Relaxed surfaces of ThCo5 (P6/mmm)

Miller indices refer to the conventional cell with roughly a = 5.0 Å, c = 4.0 Å. A slab's termination, or an adsorbate's site, needn't be the most stable one. Unless it was free, the lattice is the bulk crystal's, which may come from another functional.

A (0001) slab (10 Co and 2 Th atoms, net moment 14.5 μB), relaxed in r2SCAN with the first 6 atoms held:
12
Lattice="4.9527 0 0 -2.4763 4.2891 0 0 0 21.6076" pbc="T T F"
Th 0 0 6.393
Co 2.476 1.43 6.683
Co 0 2.859 6.683
Co 2.476 0 8.556
Co -1.238 2.145 8.556
Co 1.238 2.145 8.556
Co 2.476 1.43 10.536
Co 0 2.859 10.536
Th 0 0 10.577
Co 2.476 0 12.462
Co -1.238 2.145 12.462
Co 1.238 2.145 12.462

A (0001) slab with NH3 added as an adsorbate (10 Co, 3 H, 1 N and 2 Th atoms, net moment 14.7 μB), relaxed in r2SCAN with the first 6 atoms held:
16
Lattice="4.9527 0 0 -2.4763 4.2891 0 0 0 21.6076" pbc="T T F"
Co 2.476 0 6.628
Co -1.238 2.145 6.628
Co 1.238 2.145 6.628
Th 0 0 8.556
Co 2.476 1.43 8.556
Co 0 2.859 8.556
Co 2.477 0 10.542
Co 1.237 2.147 10.582
Co 3.714 2.142 10.582
Co 2.47 1.379 12.442
Co -0.006 2.91 12.442
Th 0.002 0 12.775
H 3.498 0 15.361
N 4.516 0 15.407
H -0.127 0.831 15.897
H 2.35 3.458 15.897

A (0001) slab with NH3 added as an adsorbate (10 Co, 3 H, 1 N and 2 Th atoms, net moment 14.1 μB), relaxed in r2SCAN with the first 6 atoms held:
16
Lattice="4.9527 0 0 -2.4763 4.2891 0 0 0 21.6076" pbc="T T F"
Th 0 0 6.393
Co 2.476 1.43 6.683
Co 0 2.859 6.683
Co 2.476 0 8.556
Co -1.238 2.145 8.556
Co 1.238 2.145 8.556
Th 4.912 0 10.516
Co 2.426 1.303 10.591
Co -0.051 2.986 10.591
Co 3.7 1.977 12.425
Co 1.223 2.312 12.425
Co 2.381 0 12.757
H 0.385 0 14.403
N 1.386 0 14.609
H 1.598 0.828 15.155
H -0.878 3.461 15.155

A (0001) slab (10 Co and 2 Th atoms, net moment 14.3 μB), relaxed in r2SCAN with the first 6 atoms held:
12
Lattice="4.9527 0 0 -2.4763 4.2891 0 0 0 21.6076" pbc="T T F"
Co 2.476 0 6.628
Co -1.238 2.145 6.628
Co 1.238 2.145 6.628
Th 0 0 8.556
Co 2.476 1.43 8.556
Co 0 2.859 8.556
Co 2.476 0 10.527
Co 1.237 2.145 10.565
Co 3.713 2.144 10.565
Co 2.471 1.38 12.42
Co -0.005 2.91 12.42
Th 4.949 0 12.674

A (0001) slab (10 Co and 2 Th atoms, net moment 14.1 μB), relaxed in r2SCAN with the first 6 atoms held:
12
Lattice="4.9527 0 0 -2.4763 4.2891 0 0 0 21.6076" pbc="T T F"
Th 0 0 6.393
Co 2.476 1.43 6.683
Co 0 2.859 6.683
Co 2.476 0 8.556
Co -1.238 2.145 8.556
Co 1.238 2.145 8.556
Th 4.926 0 10.532
Co 2.438 1.323 10.577
Co -0.038 2.966 10.577
Co 3.697 2.037 12.455
Co 1.22 2.252 12.455
Co 2.407 0 12.589
